Cubic Nb6RhGa from first principles

Nb6RhGa was built from Nb6PdGa (Pm-3; itself a constructed crystal) by replacing Pd by Rh.

Our DFT code relaxed the cell in r2SCAN, with our DFT code's soft PAW datasets, plane waves to 500 eV, Gaussian smearing of 0.1 eV. A copy was also relaxed with the hybrid HSE06 (our DFT code), PBEsol (our DFT code) and the machine-learned potential PET-OMat-S.

Computing times, on virtual CPUs of a shared Intel Xeon server
Method | k-points | One run
r2SCAN (our DFT code) | 8×8×8 | 79 s on 1 CPU
r2SCAN (VASP) | 8×8×8 | not given
PBEsol (our DFT code) | 8×8×8 | 56 s on 1 CPU
r2SCAN (our DFT code, second run) | 8×8×8 | 63 s on 1 CPU
HSE03 (our DFT code) | 7×7×7 | 62 s on 8 CPUs
HSE06 (our DFT code) | 7×7×7 | 66 s on 8 CPUs
PET-OMat-S | n/a | under 1 s on 1 CPU
One run is the wall time to compute the 8-atom cell from scratch, at fixed geometry with those k-points, plus any analysis of its bands, orbitals and charges, which differs between methods.

HSE06 tends to make a metal's bands too wide and its moments too large, so a GGA is often nearer to measurement. The density of states is a broadened average over interpolated bands, and can be 20% or more from the value at the Fermi level itself.

{"space_group": "Pm-3 (No. 200)", "abc_angstrom": [5.152, 5.152, 5.152], "angles": [90, 90, 90], "sites": [["Ga", "1b", 0.5, 0.5, 0.5], ["Nb", "6f", 0, 0.5, 0.2458], ["Rh", "1a", 0, 0, 0]]}

Property | Method and value
Formation energy (eV/atom) | r2SCAN gives −0.291, HSE06 gives −0.324, PBEsol gives −0.267, PET-OMat-S gives −0.234
Volume per atom (Å³) | r2SCAN gives 17.10, HSE06 gives 16.93, PBEsol gives 16.70, PET-OMat-S gives 17.42
Bulk modulus (GPa) | PBEsol gives 197, PET-OMat-S gives 168
Density of states at E_F (states/eV per atom) | r2SCAN gives 1.10, HSE06 gives 0.85, PBEsol gives 1.18
Shear modulus (GPa) | PBEsol gives 84, PET-OMat-S gives 65
Debye temperature from elasticity (K) | PBEsol gives 396, PET-OMat-S gives 352
Highest phonon at Γ (cm⁻¹) | HSE06 gives 273, PBEsol gives 244, PET-OMat-S gives 266

It has no band gap in r2SCAN, and the states at the Fermi level are mainly Nb d. It has none in HSE03 or HSE06 either.

At 0 K, PBEsol finds no imaginary vibration in a supercell of 64 atoms.